Relaxed crystal structures

ScCd3 (Pm-3m), relaxed in r2SCAN:
{"group": "Pm-3m", "cell": {"a": 4.406}, "sites": [["Sc", "1a", 0, 0, 0], ["Cd", "3c", 0, 0.5, 0.5]]}

Ca2CdPb (Fm-3m), relaxed in r2SCAN:
{"group": "Fm-3m", "cell": {"a": 7.71}, "sites": [["Ca", "8c", 0.25, 0.25, 0.25], ["Cd", "4a", 0, 0, 0], ["Pb", "4b", 0.5, 0.5, 0.5]]}

Yb2CdPb (Fm-3m), relaxed in r2SCAN:
{"group": "Fm-3m", "cell": {"a": 7.588}, "sites": [["Yb", "8c", 0.25, 0.25, 0.25], ["Cd", "4a", 0, 0, 0], ["Pb", "4b", 0.5, 0.5, 0.5]]}

Sr2CdPb (Fm-3m), relaxed in r2SCAN:
{"group": "Fm-3m", "cell": {"a": 8.128}, "sites": [["Sr", "8c", 0.25, 0.25, 0.25], ["Cd", "4a", 0, 0, 0], ["Pb", "4b", 0.5, 0.5, 0.5]]}

Sr2CdGe (Fm-3m), relaxed in r2SCAN:
{"group": "Fm-3m", "cell": {"a": 7.831}, "sites": [["Sr", "8c", 0.25, 0.25, 0.25], ["Cd", "4a", 0, 0, 0], ["Ge", "4b", 0.5, 0.5, 0.5]]}

Ba2CdPb (Fm-3m), relaxed in r2SCAN:
{"group": "Fm-3m", "cell": {"a": 8.525}, "sites": [["Ba", "8c", 0.25, 0.25, 0.25], ["Cd", "4a", 0, 0, 0], ["Pb", "4b", 0.5, 0.5, 0.5]]}

Eu2CdPb (Fm-3m), relaxed in r2SCAN:
{"group": "Fm-3m", "cell": {"a": 7.911}, "sites": [["Eu", "8c", 0.25, 0.25, 0.25], ["Cd", "4a", 0, 0, 0], ["Pb", "4b", 0.5, 0.5, 0.5]]}

NaSrCdBi (F-43m), relaxed in r2SCAN:
{"group": "F-43m", "cell": {"a": 7.923}, "sites": [["Na", "4c", 0.25, 0.25, 0.25], ["Sr", "4d", 0.75, 0.75, 0.75], ["Cd", "4a", 0, 0, 0], ["Bi", "4b", 0.5, 0.5, 0.5]]}

SrCaCdPb (F-43m), relaxed in r2SCAN:
{"group": "F-43m", "cell": {"a": 7.934}, "sites": [["Ca", "4c", 0.25, 0.25, 0.25], ["Sr", "4d", 0.75, 0.75, 0.75], ["Cd", "4a", 0, 0, 0], ["Pb", "4b", 0.5, 0.5, 0.5]]}

CeCd (P4/mmm), relaxed in r2SCAN:
{"group": "P4/mmm", "cell": {"a": 3.805, "c": 4.045}, "sites": [["Ce", "1a", 0, 0, 0], ["Cd", "1d", 0.5, 0.5, 0.5]]}
